Relaxed structures from a DFT study of atomic F adsorbed on Ir(111) precovered with 3.9 C per nm²

They can include metastable forms and reference structures, such as a clean host or a free molecule. Learned potentials proposed many of the starting structures, and made any amorphous part.

A slab (C4FIr96), relaxed in rev-vdW-DF2 with the first 64 atoms held:
101
Lattice="10.9144 0 0 -5.4572 9.4522 0 0 0 27.5" pbc="T T F"
Ir 1.364 0.788 6
Ir 4.093 0.788 6
Ir 6.822 0.788 6
Ir 9.55 0.788 6
Ir 0 3.151 6
Ir 2.729 3.151 6
Ir 5.457 3.151 6
Ir 8.186 3.151 6
Ir -1.364 5.514 6
Ir 1.364 5.514 6
Ir 4.093 5.514 6
Ir 6.822 5.514 6
Ir -2.729 7.877 6
Ir 0 7.877 6
Ir 2.729 7.877 6
Ir 5.457 7.877 6
Ir 0 0 8.228
Ir 2.729 0 8.228
Ir 5.457 0 8.228
Ir 8.186 0 8.228
Ir -1.364 2.363 8.228
Ir 1.364 2.363 8.228
Ir 4.093 2.363 8.228
Ir 6.822 2.363 8.228
Ir -2.729 4.726 8.228
Ir 0 4.726 8.228
Ir 2.729 4.726 8.228
Ir 5.457 4.726 8.228
Ir -4.093 7.089 8.228
Ir -1.364 7.089 8.228
Ir 1.364 7.089 8.228
Ir 4.093 7.089 8.228
Ir 0 1.575 10.456
Ir 2.729 1.575 10.456
Ir 5.457 1.575 10.456
Ir 8.186 1.575 10.456
Ir -1.364 3.938 10.456
Ir 1.364 3.938 10.456
Ir 4.093 3.938 10.456
Ir 6.822 3.938 10.456
Ir -2.729 6.301 10.456
Ir 0 6.301 10.456
Ir 2.729 6.301 10.456
Ir 5.457 6.301 10.456
Ir -4.093 8.665 10.456
Ir -1.364 8.665 10.456
Ir 1.364 8.665 10.456
Ir 4.093 8.665 10.456
Ir 1.364 0.788 12.684
Ir 4.093 0.788 12.684
Ir 6.822 0.788 12.684
Ir 9.55 0.788 12.684
Ir 0 3.151 12.684
Ir 2.729 3.151 12.684
Ir 5.457 3.151 12.684
Ir 8.186 3.151 12.684
Ir -1.364 5.514 12.684
Ir 1.364 5.514 12.684
Ir 4.093 5.514 12.684
Ir 6.822 5.514 12.684
Ir -2.729 7.877 12.684
Ir 0 7.877 12.684
Ir 2.729 7.877 12.684
Ir 5.457 7.877 12.684
Ir 0.003 0 14.874
Ir 2.731 0.009 14.935
Ir 5.458 -0.001 14.875
Ir -1.36 2.364 14.9
Ir 1.387 2.35 14.943
Ir 4.086 2.356 14.935
Ir 6.832 2.358 14.905
Ir -2.727 4.725 14.871
Ir 0.001 4.722 14.9
Ir 2.73 4.723 14.874
Ir 5.46 4.723 14.901
Ir -4.089 7.088 14.901
Ir -1.355 7.082 14.905
Ir 1.369 7.09 14.903
Ir 4.102 7.084 14.912
Ir 2.73 9.447 14.903
Ir 2.741 1.568 17.136
Ir 8.197 1.569 17.057
Ir 4.165 3.918 17.147
Ir 0.011 6.295 17.057
Ir 5.469 6.295 17.061
Ir -4.04 8.613 17.147
Ir -0.008 1.625 17.153
Ir 5.487 1.623 17.15
Ir -1.306 3.905 17.164
Ir 1.317 3.921 17.153
Ir 6.788 3.907 17.164
Ir -2.718 6.346 17.164
Ir 2.74 6.349 17.161
Ir -1.391 8.615 17.15
Ir 1.427 8.628 17.161
Ir 4.057 8.631 17.161
C -2.714 4.718 18.226
C 2.746 4.709 18.209
C -5.434 9.446 18.209
C 0.01 9.447 18.21
F 2.741 1.568 19.082

A slab (C4FIr96), relaxed in rev-vdW-DF2 with the first 64 atoms held:
101
Lattice="10.9144 0 0 -5.4572 9.4522 0 0 0 27.5" pbc="T T F"
Ir 1.364 0.788 6
Ir 4.093 0.788 6
Ir 6.822 0.788 6
Ir 9.55 0.788 6
Ir 0 3.151 6
Ir 2.729 3.151 6
Ir 5.457 3.151 6
Ir 8.186 3.151 6
Ir -1.364 5.514 6
Ir 1.364 5.514 6
Ir 4.093 5.514 6
Ir 6.822 5.514 6
Ir -2.729 7.877 6
Ir 0 7.877 6
Ir 2.729 7.877 6
Ir 5.457 7.877 6
Ir 0 0 8.228
Ir 2.729 0 8.228
Ir 5.457 0 8.228
Ir 8.186 0 8.228
Ir -1.364 2.363 8.228
Ir 1.364 2.363 8.228
Ir 4.093 2.363 8.228
Ir 6.822 2.363 8.228
Ir -2.729 4.726 8.228
Ir 0 4.726 8.228
Ir 2.729 4.726 8.228
Ir 5.457 4.726 8.228
Ir -4.093 7.089 8.228
Ir -1.364 7.089 8.228
Ir 1.364 7.089 8.228
Ir 4.093 7.089 8.228
Ir 0 1.575 10.456
Ir 2.729 1.575 10.456
Ir 5.457 1.575 10.456
Ir 8.186 1.575 10.456
Ir -1.364 3.938 10.456
Ir 1.364 3.938 10.456
Ir 4.093 3.938 10.456
Ir 6.822 3.938 10.456
Ir -2.729 6.301 10.456
Ir 0 6.301 10.456
Ir 2.729 6.301 10.456
Ir 5.457 6.301 10.456
Ir -4.093 8.665 10.456
Ir -1.364 8.665 10.456
Ir 1.364 8.665 10.456
Ir 4.093 8.665 10.456
Ir 1.364 0.788 12.684
Ir 4.093 0.788 12.684
Ir 6.822 0.788 12.684
Ir 9.55 0.788 12.684
Ir 0 3.151 12.684
Ir 2.729 3.151 12.684
Ir 5.457 3.151 12.684
Ir 8.186 3.151 12.684
Ir -1.364 5.514 12.684
Ir 1.364 5.514 12.684
Ir 4.093 5.514 12.684
Ir 6.822 5.514 12.684
Ir -2.729 7.877 12.684
Ir 0 7.877 12.684
Ir 2.729 7.877 12.684
Ir 5.457 7.877 12.684
Ir 8.193 0.004 14.896
Ir 1.38 2.354 14.928
Ir 4.103 2.368 14.895
Ir 6.823 2.363 14.862
Ir 9.551 2.353 14.898
Ir -2.712 4.717 14.925
Ir 0.009 4.73 14.898
Ir 2.733 4.727 14.866
Ir 5.461 4.726 14.93
Ir -4.091 7.086 14.93
Ir -1.364 7.088 14.862
Ir 1.365 7.081 14.896
Ir 4.123 7.072 14.949
Ir -5.456 9.448 14.866
Ir -2.728 9.441 14.895
Ir 0.014 9.444 14.923
Ir 2.78 1.546 17.075
Ir 8.225 1.552 17.133
Ir -1.317 3.911 17.072
Ir 4.12 3.901 17.126
Ir 0.04 6.28 17.133
Ir 1.407 8.64 17.073
Ir -4.047 8.659 17.126
Ir 5.414 1.542 17.168
Ir 0.006 1.631 17.164
Ir 1.319 3.905 17.164
Ir 6.838 3.98 17.158
Ir -2.756 6.266 17.158
Ir 5.502 6.275 17.153
Ir 2.718 6.36 17.155
Ir 4.037 8.645 17.155
Ir -1.357 8.719 17.168
C 6.841 2.353 18.218
C 2.749 4.723 18.205
C -1.346 7.078 18.218
C -5.444 9.436 18.205
F 5.445 6.309 19.106
